Relaxed structures from a DFT study of NO adsorbed on β-Si3N4(0001) with 6.0 F and 6.0 NH per nm²

They can include metastable forms and reference structures, such as a clean host or a free molecule. Learned potentials proposed many of the starting structures, and made any amorphous part.

A slab (F9H27N61OSi45, net moment 1 μB), relaxed in r2SCAN+rVV10 with the first 60 atoms held:
143
Lattice="13.1581 0 0 -6.5791 11.3953 0 0 0 25" pbc="T T F"
H 10.907 0.976 5
H 6.859 1.361 5
H 1.971 1.461 5
H 4.328 4.775 5
H 0.28 5.159 5
H 8.55 5.26 5
H -2.251 8.573 5
H 6.859 8.957 5
H 1.971 9.058 5
H 4.546 1.866 5.36
H -0.657 2.727 5.36
H 9.268 3.005 5.359
H -2.033 5.664 5.36
H 5.922 6.525 5.36
H 2.689 6.803 5.359
H 4.546 9.463 5.36
H -0.657 10.323 5.36
H -3.89 10.602 5.359
N 8.772 0 6.197
Si 10.487 0.212 6.197
Si 7.731 1.379 6.197
Si 1.52 2.207 6.197
N -0.203 2.392 6.197
N 4.609 2.426 6.197
N 8.752 2.779 6.197
N 2.193 3.798 6.197
Si 3.908 4.011 6.197
Si 1.152 5.177 6.197
Si 8.099 6.006 6.197
N -1.97 6.225 6.197
N 6.376 6.191 6.197
N 2.173 6.577 6.197
N -4.386 7.597 6.197
Si -2.672 7.809 6.197
Si 7.731 8.975 6.197
Si 1.52 9.804 6.197
N -0.203 9.989 6.197
N 4.609 10.023 6.197
N -4.406 10.375 6.197
N 4.386 0 7.649
N 10.985 1.02 7.649
N 1.97 1.372 7.649
N 6.782 1.406 7.649
Si 5.059 1.591 7.649
Si -1.152 2.42 7.649
Si 9.251 3.586 7.649
N -2.193 3.799 7.649
N 4.406 4.818 7.649
N 0.203 5.205 7.649
N 8.549 5.171 7.649
Si -1.52 5.389 7.649
Si 5.427 6.218 7.649
Si 2.672 7.384 7.649
N 4.386 7.597 7.649
N -2.173 8.617 7.649
N 1.97 8.969 7.649
N 6.782 9.003 7.649
Si 5.059 9.188 7.649
Si -1.152 10.017 7.649
Si -3.908 11.183 7.649
N 8.772 0 9.104
Si 10.488 0.202 9.092
Si 7.738 1.385 9.093
Si 1.51 2.21 9.093
N -0.219 2.387 9.104
N 4.621 2.416 9.104
N 8.754 2.794 9.104
N 2.193 3.798 9.104
Si 3.91 4 9.093
Si 1.16 5.183 9.092
Si 8.089 6.01 9.092
N -1.958 6.215 9.104
N 6.36 6.186 9.105
N 2.177 6.592 9.104
N -4.386 7.598 9.104
Si -2.669 7.799 9.092
Si 7.739 8.984 9.093
Si 1.51 9.807 9.092
N -0.218 9.983 9.104
N 4.621 10.013 9.105
N -4.404 10.392 9.104
N 10.949 1.029 10.535
N 1.991 1.396 10.539
N 6.793 1.373 10.537
N 4.372 4.824 10.538
N 0.214 5.17 10.536
N 8.573 5.198 10.536
N -2.206 8.623 10.537
N 1.993 8.995 10.537
N 6.795 8.973 10.539
Si 5.076 1.588 10.571
Si -1.165 2.407 10.568
Si 9.243 3.603 10.569
Si -1.502 5.387 10.569
Si 5.417 6.204 10.572
Si 2.665 7.4 10.571
Si 5.077 9.186 10.572
Si -1.162 10.003 10.569
Si -3.914 11.197 10.572
N 4.386 -0.001 10.67
N -2.195 3.799 10.668
N 4.387 7.597 10.674
N -0.147 2.359 11.942
N 4.609 2.494 11.947
N 8.689 2.745 11.944
N 6.439 6.152 11.946
N -1.967 6.295 11.944
N 2.108 6.542 11.945
N -0.141 9.954 11.944
N 4.612 10.098 11.946
N -4.46 10.338 11.948
Si 10.464 0.231 11.981
Si 7.728 1.353 11.981
Si 1.538 2.22 11.98
Si 3.886 4.024 11.982
Si 1.148 5.149 11.981
Si 8.126 6.017 11.982
Si -2.691 7.824 11.981
Si 7.731 8.95 11.983
Si 1.546 9.816 11.981
N 8.773 0.001 12.133
N 2.193 3.797 12.133
N -4.384 7.597 12.136
H 4.625 1.956 12.808
H -0.614 2.592 12.81
H 9.125 3.033 12.811
H -1.94 5.772 12.811
H 5.973 6.394 12.812
H 2.55 6.825 12.811
H 4.642 9.576 12.813
H -0.607 10.219 12.803
H -3.953 10.572 12.796
F 10.925 1.072 13.255
F 6.778 1.333 13.26
F 2.01 1.408 13.269
F 4.344 4.867 13.256
F 0.19 5.126 13.255
F 8.625 5.197 13.255
F -2.227 8.659 13.258
F 6.768 8.923 13.254
F 2.044 8.997 13.255
N 4.103 0.158 14.377
O 4.026 0.212 15.517

A slab (F9H27N61OSi45, net moment 1 μB), relaxed in r2SCAN+rVV10 with the first 60 atoms held:
143
Lattice="13.1581 0 0 -6.5791 11.3953 0 0 0 25" pbc="T T F"
H 10.907 0.976 5
H 6.859 1.361 5
H 1.971 1.461 5
H 4.328 4.775 5
H 0.28 5.159 5
H 8.55 5.26 5
H -2.251 8.573 5
H 6.859 8.957 5
H 1.971 9.058 5
H 4.546 1.866 5.36
H -0.657 2.727 5.36
H 9.268 3.005 5.359
H -2.033 5.664 5.36
H 5.922 6.525 5.36
H 2.689 6.803 5.359
H 4.546 9.463 5.36
H -0.657 10.323 5.36
H -3.89 10.602 5.359
N 8.772 0 6.197
Si 10.487 0.212 6.197
Si 7.731 1.379 6.197
Si 1.52 2.207 6.197
N -0.203 2.392 6.197
N 4.609 2.426 6.197
N 8.752 2.779 6.197
N 2.193 3.798 6.197
Si 3.908 4.011 6.197
Si 1.152 5.177 6.197
Si 8.099 6.006 6.197
N -1.97 6.225 6.197
N 6.376 6.191 6.197
N 2.173 6.577 6.197
N -4.386 7.597 6.197
Si -2.672 7.809 6.197
Si 7.731 8.975 6.197
Si 1.52 9.804 6.197
N -0.203 9.989 6.197
N 4.609 10.023 6.197
N -4.406 10.375 6.197
N 4.386 0 7.649
N 10.985 1.02 7.649
N 1.97 1.372 7.649
N 6.782 1.406 7.649
Si 5.059 1.591 7.649
Si -1.152 2.42 7.649
Si 9.251 3.586 7.649
N -2.193 3.799 7.649
N 4.406 4.818 7.649
N 0.203 5.205 7.649
N 8.549 5.171 7.649
Si -1.52 5.389 7.649
Si 5.427 6.218 7.649
Si 2.672 7.384 7.649
N 4.386 7.597 7.649
N -2.173 8.617 7.649
N 1.97 8.969 7.649
N 6.782 9.003 7.649
Si 5.059 9.188 7.649
Si -1.152 10.017 7.649
Si -3.908 11.183 7.649
N 8.772 0 9.104
Si 10.488 0.202 9.092
Si 7.738 1.385 9.093
Si 1.51 2.21 9.093
N -0.219 2.387 9.104
N 4.621 2.416 9.104
N 8.754 2.794 9.104
N 2.193 3.798 9.104
Si 3.91 4 9.093
Si 1.16 5.183 9.092
Si 8.089 6.01 9.092
N -1.958 6.215 9.104
N 6.36 6.186 9.105
N 2.177 6.592 9.104
N -4.386 7.598 9.104
Si -2.67 7.799 9.092
Si 7.739 8.983 9.093
Si 1.51 9.807 9.092
N -0.218 9.983 9.104
N 4.621 10.013 9.105
N -4.403 10.392 9.103
N 10.949 1.028 10.536
N 1.991 1.396 10.539
N 6.793 1.372 10.537
N 4.371 4.826 10.537
N 0.214 5.17 10.536
N 8.573 5.198 10.536
N -2.207 8.624 10.537
N 1.994 8.995 10.537
N 6.795 8.974 10.539
Si 5.076 1.589 10.572
Si -1.165 2.407 10.568
Si 9.243 3.603 10.569
Si -1.502 5.387 10.569
Si 5.417 6.204 10.571
Si 2.665 7.4 10.571
Si 5.077 9.186 10.572
Si -1.163 10.003 10.57
Si -3.913 11.198 10.57
N 4.386 0 10.669
N -2.194 3.799 10.669
N 4.387 7.597 10.674
N -0.146 2.358 11.943
N 4.609 2.496 11.946
N 8.689 2.745 11.944
N 6.438 6.152 11.946
N -1.967 6.296 11.945
N 2.108 6.541 11.945
N -0.142 9.951 11.945
N 4.612 10.098 11.946
N -4.459 10.336 11.947
Si 10.464 0.23 11.981
Si 7.728 1.352 11.981
Si 1.539 2.218 11.981
Si 3.886 4.024 11.981
Si 1.148 5.148 11.981
Si 8.125 6.016 11.982
Si -2.692 7.824 11.981
Si 7.73 8.949 11.983
Si 1.545 9.815 11.981
N 8.772 0 12.132
N 2.192 3.796 12.134
N -4.385 7.596 12.135
H 4.61 1.959 12.808
H -0.613 2.593 12.81
H 9.126 3.031 12.811
H -1.939 5.772 12.811
H 5.972 6.39 12.812
H 2.551 6.823 12.811
H 4.641 9.576 12.813
H -0.615 10.191 12.808
H -3.949 10.57 12.792
F 10.923 1.072 13.255
F 6.78 1.333 13.262
F 2.014 1.401 13.266
F 4.343 4.87 13.254
F 0.189 5.126 13.255
F 8.624 5.196 13.255
F -2.231 8.66 13.258
F 6.769 8.924 13.255
F 2.043 8.997 13.256
N 4.264 0.33 14.394
O 4.173 0.272 15.533

A slab (F9H27N61OSi45, net moment 1 μB), relaxed in r2SCAN+rVV10 with the first 60 atoms held:
143
Lattice="13.1581 0 0 -6.5791 11.3953 0 0 0 25" pbc="T T F"
H 10.907 0.976 5
H 6.859 1.361 5
H 1.971 1.461 5
H 4.328 4.775 5
H 0.28 5.159 5
H 8.55 5.26 5
H -2.251 8.573 5
H 6.859 8.957 5
H 1.971 9.058 5
H 4.546 1.866 5.36
H -0.657 2.727 5.36
H 9.268 3.005 5.359
H -2.033 5.664 5.36
H 5.922 6.525 5.36
H 2.689 6.803 5.359
H 4.546 9.463 5.36
H -0.657 10.323 5.36
H -3.89 10.602 5.359
N 8.772 0 6.197
Si 10.487 0.212 6.197
Si 7.731 1.379 6.197
Si 1.52 2.207 6.197
N -0.203 2.392 6.197
N 4.609 2.426 6.197
N 8.752 2.779 6.197
N 2.193 3.798 6.197
Si 3.908 4.011 6.197
Si 1.152 5.177 6.197
Si 8.099 6.006 6.197
N -1.97 6.225 6.197
N 6.376 6.191 6.197
N 2.173 6.577 6.197
N -4.386 7.597 6.197
Si -2.672 7.809 6.197
Si 7.731 8.975 6.197
Si 1.52 9.804 6.197
N -0.203 9.989 6.197
N 4.609 10.023 6.197
N -4.406 10.375 6.197
N 4.386 0 7.649
N 10.985 1.02 7.649
N 1.97 1.372 7.649
N 6.782 1.406 7.649
Si 5.059 1.591 7.649
Si -1.152 2.42 7.649
Si 9.251 3.586 7.649
N -2.193 3.799 7.649
N 4.406 4.818 7.649
N 0.203 5.205 7.649
N 8.549 5.171 7.649
Si -1.52 5.389 7.649
Si 5.427 6.218 7.649
Si 2.672 7.384 7.649
N 4.386 7.597 7.649
N -2.173 8.617 7.649
N 1.97 8.969 7.649
N 6.782 9.003 7.649
Si 5.059 9.188 7.649
Si -1.152 10.017 7.649
Si -3.908 11.183 7.649
N 8.772 0 9.104
Si 10.488 0.202 9.092
Si 7.738 1.385 9.092
Si 1.51 2.211 9.092
N -0.218 2.386 9.104
N 4.621 2.416 9.105
N 8.755 2.794 9.104
N 2.193 3.798 9.104
Si 3.91 4 9.092
Si 1.16 5.184 9.092
Si 8.089 6.01 9.092
N -1.958 6.214 9.104
N 6.361 6.186 9.104
N 2.176 6.592 9.104
N -4.386 7.597 9.104
Si -2.669 7.799 9.092
Si 7.739 8.983 9.092
Si 1.51 9.807 9.092
N -0.218 9.984 9.104
N 4.621 10.013 9.104
N -4.403 10.391 9.104
N 10.949 1.028 10.536
N 1.993 1.397 10.537
N 6.793 1.371 10.537
N 4.368 4.83 10.535
N 0.214 5.169 10.536
N 8.574 5.197 10.536
N -2.208 8.624 10.537
N 1.994 8.995 10.537
N 6.793 8.971 10.537
Si 5.076 1.59 10.573
Si -1.163 2.406 10.57
Si 9.244 3.602 10.57
Si -1.502 5.386 10.57
Si 5.416 6.205 10.57
Si 2.665 7.4 10.571
Si 5.077 9.186 10.571
Si -1.162 10.003 10.571
Si -3.913 11.198 10.57
N 4.386 0 10.674
N -2.194 3.798 10.671
N 4.386 7.598 10.673
N -0.143 2.354 11.944
N 4.614 2.503 11.944
N 8.688 2.744 11.944
N 6.438 6.151 11.945
N -1.967 6.296 11.944
N 2.107 6.542 11.945
N -0.142 9.95 11.946
N 4.613 10.098 11.946
N -4.466 10.338 11.945
Si 10.465 0.23 11.981
Si 7.729 1.35 11.979
Si 1.544 2.218 11.981
Si 3.885 4.029 11.98
Si 1.147 5.148 11.981
Si 8.125 6.015 11.981
Si -2.693 7.824 11.98
Si 7.728 8.947 11.981
Si 1.545 9.814 11.982
N 8.773 -0.001 12.132
N 2.193 3.797 12.134
N -4.386 7.595 12.133
H 4.639 1.994 12.822
H -0.609 2.592 12.811
H 9.127 3.029 12.811
H -1.938 5.774 12.811
H 5.971 6.385 12.812
H 2.549 6.824 12.811
H 4.64 9.575 12.812
H -0.613 10.186 12.811
H -3.99 10.595 12.802
F 10.924 1.073 13.255
F 6.776 1.328 13.258
F 2.03 1.396 13.258
F 4.343 4.874 13.252
F 0.188 5.125 13.254
F 8.624 5.195 13.254
F -2.233 8.662 13.256
F 6.769 8.924 13.255
F 2.045 8.996 13.256
O -2.184 11.317 14.696
N 4.391 1.052 14.894

A slab (F9H27N61OSi45, net moment 1 μB), relaxed in r2SCAN+rVV10 with the first 60 atoms held:
143
Lattice="13.1581 0 0 -6.5791 11.3953 0 0 0 25" pbc="T T F"
H 10.907 0.976 5
H 6.859 1.361 5
H 1.971 1.461 5
H 4.328 4.775 5
H 0.28 5.159 5
H 8.55 5.26 5
H -2.251 8.573 5
H 6.859 8.957 5
H 1.971 9.058 5
H 4.546 1.866 5.36
H -0.657 2.727 5.36
H 9.268 3.005 5.359
H -2.033 5.664 5.36
H 5.922 6.525 5.36
H 2.689 6.803 5.359
H 4.546 9.463 5.36
H -0.657 10.323 5.36
H -3.89 10.602 5.359
N 8.772 0 6.197
Si 10.487 0.212 6.197
Si 7.731 1.379 6.197
Si 1.52 2.207 6.197
N -0.203 2.392 6.197
N 4.609 2.426 6.197
N 8.752 2.779 6.197
N 2.193 3.798 6.197
Si 3.908 4.011 6.197
Si 1.152 5.177 6.197
Si 8.099 6.006 6.197
N -1.97 6.225 6.197
N 6.376 6.191 6.197
N 2.173 6.577 6.197
N -4.386 7.597 6.197
Si -2.672 7.809 6.197
Si 7.731 8.975 6.197
Si 1.52 9.804 6.197
N -0.203 9.989 6.197
N 4.609 10.023 6.197
N -4.406 10.375 6.197
N 4.386 0 7.649
N 10.985 1.02 7.649
N 1.97 1.372 7.649
N 6.782 1.406 7.649
Si 5.059 1.591 7.649
Si -1.152 2.42 7.649
Si 9.251 3.586 7.649
N -2.193 3.799 7.649
N 4.406 4.818 7.649
N 0.203 5.205 7.649
N 8.549 5.171 7.649
Si -1.52 5.389 7.649
Si 5.427 6.218 7.649
Si 2.672 7.384 7.649
N 4.386 7.597 7.649
N -2.173 8.617 7.649
N 1.97 8.969 7.649
N 6.782 9.003 7.649
Si 5.059 9.188 7.649
Si -1.152 10.017 7.649
Si -3.908 11.183 7.649
N 8.772 0 9.104
Si 10.488 0.202 9.092
Si 7.738 1.385 9.093
Si 1.51 2.21 9.093
N -0.219 2.387 9.104
N 4.621 2.416 9.104
N 8.755 2.794 9.104
N 2.193 3.798 9.104
Si 3.91 4 9.093
Si 1.16 5.183 9.092
Si 8.089 6.01 9.092
N -1.958 6.215 9.104
N 6.36 6.186 9.105
N 2.177 6.592 9.104
N -4.386 7.598 9.104
Si -2.669 7.799 9.092
Si 7.739 8.983 9.093
Si 1.51 9.807 9.092
N -0.218 9.983 9.104
N 4.621 10.013 9.105
N -4.403 10.392 9.103
N 10.949 1.028 10.536
N 1.991 1.396 10.539
N 6.793 1.372 10.537
N 4.371 4.826 10.537
N 0.214 5.17 10.536
N 8.573 5.198 10.536
N -2.207 8.623 10.537
N 1.993 8.995 10.537
N 6.795 8.974 10.539
Si 5.076 1.589 10.572
Si -1.165 2.407 10.568
Si 9.243 3.603 10.569
Si -1.502 5.387 10.569
Si 5.417 6.204 10.571
Si 2.665 7.4 10.571
Si 5.077 9.186 10.572
Si -1.163 10.003 10.57
Si -3.913 11.198 10.57
N 4.386 0 10.669
N -2.194 3.799 10.669
N 4.387 7.597 10.674
N -0.146 2.357 11.943
N 4.61 2.497 11.946
N 8.689 2.744 11.944
N 6.438 6.152 11.946
N -1.967 6.296 11.945
N 2.108 6.541 11.945
N -0.143 9.952 11.945
N 4.612 10.098 11.946
N -4.459 10.336 11.947
Si 10.464 0.23 11.981
Si 7.728 1.352 11.981
Si 1.54 2.218 11.981
Si 3.886 4.025 11.981
Si 1.148 5.148 11.981
Si 8.125 6.016 11.982
Si -2.692 7.824 11.981
Si 7.731 8.948 11.982
Si 1.544 9.815 11.981
N 8.772 0 12.132
N 2.192 3.796 12.134
N -4.385 7.596 12.135
H 4.616 1.962 12.81
H -0.613 2.593 12.81
H 9.126 3.031 12.811
H -1.94 5.772 12.811
H 5.972 6.39 12.812
H 2.551 6.823 12.811
H 4.641 9.575 12.813
H -0.615 10.197 12.807
H -3.947 10.568 12.791
F 10.923 1.072 13.255
F 6.78 1.332 13.262
F 2.014 1.401 13.266
F 4.343 4.87 13.254
F 0.189 5.126 13.255
F 8.624 5.196 13.255
F -2.231 8.661 13.258
F 6.769 8.924 13.255
F 2.043 8.996 13.256
N 4.263 0.322 14.393
O 4.148 0.204 15.525
